Relaxed surfaces of ZnAlGaSe4 (I-4)

Miller indices refer to the conventional cell with roughly a = 5.5 Å, c = 11.0 Å. A slab's termination, or an adsorbate's site, needn't be the most stable one. Unless it was free, the lattice is the bulk crystal's, which may come from another functional.

A (101) slab (3 Al, 3 Ga, 12 Se and 3 Zn atoms), relaxed in r2SCAN with the first 7 atoms held:
21
Lattice="5.5673 0 0 -2.7836 6.1377 0 0 0 27.6141" pbc="T T F"
Se 1.413 5.554 11.932
Zn 2.784 3.613 12.591
Se 1.315 1.715 13.163
Ga 0 6.05 13.832
Se -1.413 4.223 14.549
Al 0 2.35 15.072
Se 4.252 0.434 15.682
Se 4.134 1.932 6.889
Zn 5.226 0.272 8.102
Se 1.309 4.266 8.192
Ga 2.858 2.461 8.745
Se 1.446 0.655 9.665
Al -0.03 4.84 10.088
Se -1.344 2.964 10.75
Se 1.394 3.021 16.943
Zn 2.812 1.14 17.505
Se -1.351 5.283 18.104
Ga 0.048 3.416 18.894
Al 2.443 5.699 19.535
Se 4.121 1.639 19.609
Se 1.398 4.058 20.753

A (100) slab (4 Al, 4 Ga, 16 Se and 4 Zn atoms), relaxed in r2SCAN:
28
Lattice="5.5673 0 0 0 10.9403 0 0 0 25.2274" pbc="T T F"
Se 1.329 6.738 6.83
Se 4.211 9.656 6.959
Ga 0.039 8.134 8.148
Zn 2.449 5.924 8.685
Al 3.154 10.489 8.796
Se 4.194 1.463 9.735
Se 1.317 4.03 9.786
Se 1.357 9.479 9.847
Se 4.241 6.948 9.883
Zn 0.034 0.052 11.245
Ga 2.765 2.744 11.244
Al 5.536 5.445 11.202
Se 1.403 6.9 12.503
Se 4.113 9.52 12.577
Se 1.381 1.43 12.724
Se 4.238 4.05 12.651
Zn 2.749 5.523 13.982
Ga 0.019 8.214 13.984
Al 2.815 10.915 14.026
Se 4.11 1.477 15.345
Se 1.427 4.009 15.38
Se 1.466 9.5 15.441
Se 4.157 6.933 15.493
Al 5.197 5.019 16.431
Zn 0.334 0.454 16.542
Ga 2.745 2.664 17.079
Se 4.14 4.186 18.268
Se 1.455 1.268 18.398

A (101) slab (3 Al, 3 Ga, 12 Se and 3 Zn atoms), relaxed in r2SCAN with the first 9 atoms held:
21
Lattice="5.5673 0 0 -2.7836 6.1377 0 0 0 28.2532" pbc="T T F"
Zn 2.784 3.613 11.36
Se 1.315 1.715 11.932
Ga 0 6.05 12.6
Se -1.413 4.223 13.317
Al 0 2.35 13.841
Se 4.252 0.434 14.451
Se 1.413 3.03 15.662
Zn 2.784 1.088 16.321
Se -1.468 5.328 16.894
Se 1.377 4.266 7.027
Se 1.339 0.487 8.052
Ga 2.406 2.516 8.125
Al -0.02 4.911 8.805
Se -1.291 2.935 9.558
Se 1.396 5.541 10.727
Ga -0.012 3.487 17.504
Se 4.116 1.703 18.318
Al 2.825 6.013 18.815
Se 1.494 4.024 19.399
Zn -0.074 5.428 20.292
Se 0.935 0.475 20.922

A (103) slab (4 Al, 4 Ga, 16 Se and 4 Zn atoms), relaxed in r2SCAN with the first 12 atoms held:
28
Lattice="5.5673 0 0 -2.7836 9.983 0 0 0 25.433" pbc="T T F"
Al 0 2.997 10.444
Se 4.154 4.882 10.92
Ga 0 6.825 11.206
Se -1.468 8.721 11.522
Zn 2.784 0.669 11.969
Se 1.413 2.681 12.362
Se 1.468 6.357 13.071
Al 2.784 8.323 13.494
Se 4.154 0.225 13.971
Ga 0 2.168 14.257
Se 4.099 4.064 14.573
Zn 0 5.995 15.02
Se -1.535 5.831 6.798
Se -1.084 9.682 7.108
Al -0.39 7.533 7.758
Se 1.312 3.345 8.42
Ga 2.541 1.318 8.51
Zn 2.888 5.293 8.821
Se 1.393 7.324 9.296
Se 4.317 0.959 10.014
Se -1.344 8.043 15.387
Se 1.465 1.712 16.095
Al 2.844 3.668 16.648
Se 1.346 5.587 17.041
Ga 2.506 7.66 17.02
Zn -0.383 1.422 17.709
Se 1.699 9.245 18.4
Se 4.019 3.259 18.57

A (102) slab (6 Al, 6 Ga, 24 Se and 6 Zn atoms), relaxed in r2SCAN with the first 14 atoms held:
42
Lattice="5.5673 0 0 0 15.6099 0 0 0 23.8545" pbc="T T F"
Zn 2.784 1.848 10.933
Se 1.413 3.899 10.925
Se 1.468 7.642 10.902
Al 2.784 9.653 10.933
Ga 2.784 13.556 10.933
Se 1.315 15.477 10.872
Se 1.37 11.595 11.032
Se 4.099 5.687 12.823
Ga 0 3.765 12.883
Zn 0 7.668 12.883
Se 4.197 9.718 12.876
Se 4.252 13.461 12.853
Al 0 15.473 12.883
Se 4.154 1.804 12.983
Se 1.735 15.607 6.325
Se 1.197 11.827 6.785
Se 1.236 7.771 6.859
Se 1.328 3.819 6.985
Ga 2.541 1.827 7.436
Al 2.389 13.626 7.424
Zn 2.465 5.968 7.594
Ga 0.083 7.837 8.888
Se 4.08 9.683 8.894
Zn 0.08 11.577 8.878
Se 4.319 1.759 8.98
Al 5.534 3.859 9.007
Se 4.17 13.725 8.982
Se 4.209 5.8 9.188
Se 1.406 11.5 14.681
Se 1.464 3.638 14.779
Zn 2.747 13.516 14.807
Se 1.463 15.599 14.8
Al 2.847 5.666 14.935
Ga 2.827 9.428 14.86
Se 1.331 7.581 14.974
Al 5.201 11.484 16.171
Zn 5.215 3.706 16.414
Ga 5.326 15.575 16.449
Se 3.974 5.601 16.941
Se 4.131 9.597 16.856
Se 4.166 13.5 16.894
Se 4.511 1.721 17.569
